Relaxed structures: C2/m MgV2O6(10-1) on P63mc CdSe(10-10)

2 cells of MgV2O6(10-1) on 2 of CdSe(10-10), with [010] along [0001]; the film is strained by +1.6% and −3.4% in the plane and +0.1% along its normal. The learned potential PET-MAD placed the film on the substrate, for up to three pairs of terminations. DFT then relaxed up to 6 Å on each side of the interface, with the rest of the substrate held and the rest of the film rigid, and the same atoms of each slab alone.

The interface (24 Cd, 12 Mg, 72 O, 24 Se and 24 V atoms), relaxed in r2SCAN+rVV10:
156
Lattice="0 7.0487 0 -8.6569 0 0 0 0 53.76" pbc="T T F"
Se -6.494 4.154 6.81
Se -2.165 4.154 6.81
Cd -6.49 6.536 7.647
Cd -2.161 6.536 7.647
Cd -4.328 3.524 8.158
Cd 0 3.524 8.158
Se -8.656 0.805 8.278
Se -4.327 0.805 8.278
Se -4.329 4.354 10.712
Se -0.001 4.354 10.712
Cd -8.656 7.003 10.798
Cd -4.328 7.003 10.798
Se -6.493 0.87 11.99
Se -2.164 0.87 11.99
Cd -6.493 3.523 11.99
Cd -2.164 3.523 11.99
Se -6.493 4.394 14.489
Se -2.164 4.394 14.489
Cd -6.493 7.047 14.489
Cd -2.164 7.047 14.489
Se -4.329 0.87 15.739
Se 0 0.87 15.739
Cd -4.329 3.523 15.739
Cd 0 3.523 15.739
Se -4.329 4.394 18.238
Se 0 4.394 18.238
Cd -4.329 7.047 18.238
Cd 0 7.047 18.238
Se -6.493 0.87 19.487
Se -2.164 0.87 19.487
Cd -6.493 3.523 19.487
Cd -2.164 3.523 19.487
Se -6.493 4.394 21.986
Se -2.164 4.394 21.986
Cd -6.493 7.047 21.986
Cd -2.164 7.047 21.986
Se -4.305 0.87 23.217
Se -0.02 0.886 23.187
Cd -8.649 3.536 23.237
Cd -4.337 3.522 23.227
Cd -4.269 0.044 25.743
Cd -0.061 0.041 25.692
Se -4.355 4.395 25.746
Se -0.028 4.402 25.768
Cd -2.195 3.135 26.392
Se -6.512 0.72 26.792
Cd -6.529 3.265 26.753
Se -2.13 0.719 27.19
O -6.531 2.877 29.094
O -6.512 6.131 29.155
O -4.541 4.486 29.313
O -4.653 0.997 29.384
O -0.435 2.909 29.753
O -0.452 6.223 29.807
V -4.583 2.872 29.924
V -4.651 6.401 29.917
Mg -1.802 0.909 30.116
O -2.891 2.697 30.214
O -2.954 6.218 30.213
Mg -1.79 4.517 30.263
V -7.574 2.804 30.421
V -7.561 6.284 30.445
O -7.478 1.036 30.922
O -7.433 4.542 31.048
O -5.328 2.859 31.4
O -5.362 6.373 31.411
O -1.315 1.003 32.123
O -1.281 4.539 32.178
O -7.944 2.783 32.509
O -7.929 6.324 32.517
V -7.83 1.038 33.063
O -3.776 1.016 33.053
O -3.767 4.549 33.053
V -7.816 4.557 33.07
Mg -5.002 2.783 33.349
Mg -5.005 6.312 33.353
O -6.261 1.035 33.606
V -2.194 1.014 33.556
O -6.253 4.544 33.628
V -2.195 4.54 33.589
O -2.078 2.774 34.104
O -2.075 6.306 34.108
O -0.082 1.055 34.482
O -0.082 4.58 34.482
O -4.59 2.723 35.289
O -4.59 6.247 35.289
O -2.587 1.004 35.654
O -2.587 4.528 35.654
O -7.054 2.845 36.165
V -2.467 2.792 36.193
V -2.467 6.316 36.193
O -7.054 6.369 36.165
Mg -8.304 1.009 36.454
Mg -8.304 4.533 36.454
V -5.487 2.748 36.715
O -0.899 2.701 36.741
O -0.899 6.225 36.741
V -5.487 6.272 36.715
O -5.365 1.011 37.252
O -5.365 4.535 37.252
O -3.363 2.817 37.62
O -3.363 6.342 37.62
O -7.871 0.961 38.427
O -7.871 4.485 38.427
O -5.868 2.766 38.792
O -5.868 6.29 38.792
V -5.748 1.03 39.331
O -1.678 1.083 39.302
V -5.748 4.554 39.331
O -1.678 4.607 39.302
Mg -2.928 2.771 39.592
Mg -2.928 6.296 39.592
O -4.18 0.939 39.879
V -0.111 0.985 39.852
O -4.18 4.463 39.879
V -0.111 4.51 39.852
O -8.646 2.773 40.389
O -8.646 6.298 40.389
O -6.643 1.055 40.758
O -6.643 4.58 40.758
O -2.495 2.723 41.565
O -2.495 6.247 41.565
O -0.492 1.004 41.929
O -0.492 4.528 41.929
O -4.976 2.759 42.437
O -4.976 6.284 42.437
V -0.374 2.764 42.46
V -0.374 6.288 42.46
Mg -6.213 0.997 42.712
Mg -6.213 4.522 42.712
V -3.408 2.748 42.985
O -7.461 2.762 42.99
O -7.461 6.287 42.99
V -3.408 6.272 42.985
O -3.292 0.993 43.529
O -3.292 4.518 43.529
O -1.272 2.771 43.88
O -1.272 6.295 43.88
O -5.905 0.917 44.676
O -5.905 4.442 44.676
O -3.771 2.759 45.066
O -3.771 6.283 45.066
V -3.679 1.005 45.639
V -3.679 4.529 45.639
Mg -0.821 2.808 45.819
Mg -0.821 6.333 45.819
O -8.307 1.078 45.941
O -8.307 4.603 45.941
V -6.597 0.895 46.183
V -6.597 4.42 46.183
O -2.123 0.996 46.263
O -2.123 4.52 46.263
O -6.612 2.797 46.746
O -6.612 6.322 46.746
O -4.697 1.052 46.945
O -4.697 4.576 46.945

The strained slab of C2/m MgV2O6(10-1) alone (12 Mg, 72 O and 24 V atoms), relaxed in r2SCAN+rVV10:
108
Lattice="0 7.0487 0 -8.6569 0 0 0 0 32" pbc="T T F"
O -6.532 2.865 7.087
O -6.532 6.388 7.087
O -4.61 1.085 7.276
O -4.612 4.609 7.276
V -4.63 2.705 7.844
O -0.451 2.797 7.776
V -4.631 6.229 7.844
O -0.451 6.32 7.775
O -2.92 2.894 8.099
O -2.92 6.419 8.099
Mg -1.779 1.11 8.212
Mg -1.779 4.634 8.212
V -7.553 2.821 8.394
V -7.553 6.346 8.394
O -7.441 1.05 8.965
O -7.44 4.574 8.965
O -5.31 2.727 9.354
O -5.31 6.251 9.354
O -1.284 1.042 10.141
O -1.284 4.567 10.141
O -7.917 2.811 10.497
O -7.917 6.335 10.497
O -3.758 1.019 11.031
V -7.811 1.052 11.04
O -3.758 4.543 11.031
V -7.811 4.576 11.04
Mg -5.006 2.792 11.315
Mg -5.006 6.316 11.315
O -6.242 1.032 11.59
V -2.187 1.024 11.561
V -2.187 4.548 11.561
O -6.242 4.557 11.59
O -2.068 2.789 12.09
O -2.068 6.313 12.09
O -0.071 1.068 12.458
O -0.071 4.592 12.458
O -4.579 2.736 13.265
O -4.579 6.26 13.265
O -2.576 1.017 13.63
O -2.576 4.541 13.63
O -7.043 2.858 14.141
O -7.043 6.382 14.141
V -2.456 2.805 14.169
V -2.456 6.329 14.169
Mg -8.293 1.022 14.43
Mg -8.293 4.546 14.43
O -0.888 2.714 14.717
V -5.476 2.76 14.691
O -0.888 6.238 14.717
V -5.476 6.285 14.691
O -5.354 1.024 15.228
O -5.354 4.548 15.228
O -3.352 2.83 15.596
O -3.352 6.355 15.596
O -7.86 0.973 16.403
O -7.86 4.498 16.403
O -5.857 2.779 16.768
O -5.857 6.303 16.768
V -5.737 1.043 17.307
O -1.667 1.095 17.279
V -5.737 4.567 17.307
O -1.667 4.62 17.279
Mg -2.917 2.784 17.568
Mg -2.917 6.308 17.568
V -0.1 0.998 17.829
V -0.1 4.522 17.829
O -4.169 0.952 17.855
O -4.169 4.476 17.855
O -8.635 2.786 18.366
O -8.635 6.31 18.366
O -6.633 1.068 18.734
O -6.633 4.592 18.734
O -2.484 2.736 19.541
O -2.484 6.26 19.541
O -0.481 1.017 19.906
O -0.481 4.541 19.906
O -4.965 2.772 20.414
V -0.363 2.777 20.436
O -4.965 6.296 20.414
V -0.363 6.301 20.436
Mg -6.202 1.01 20.688
Mg -6.202 4.534 20.688
O -7.45 2.775 20.966
V -3.397 2.76 20.962
O -7.45 6.299 20.966
V -3.397 6.285 20.962
O -3.281 1.006 21.505
O -3.281 4.531 21.505
O -1.261 2.783 21.856
O -1.261 6.308 21.856
O -5.895 0.93 22.652
O -5.895 4.455 22.652
O -3.76 2.772 23.043
O -3.76 6.296 23.043
V -3.668 1.017 23.615
V -3.668 4.542 23.615
Mg -0.81 2.821 23.796
Mg -0.81 6.346 23.796
O -8.296 1.091 23.918
O -8.296 4.615 23.918
V -6.586 0.908 24.159
O -2.112 1.008 24.239
V -6.586 4.432 24.159
O -2.112 4.533 24.239
O -6.601 2.81 24.723
O -6.601 6.334 24.723
O -4.686 1.065 24.921
O -4.686 4.589 24.921
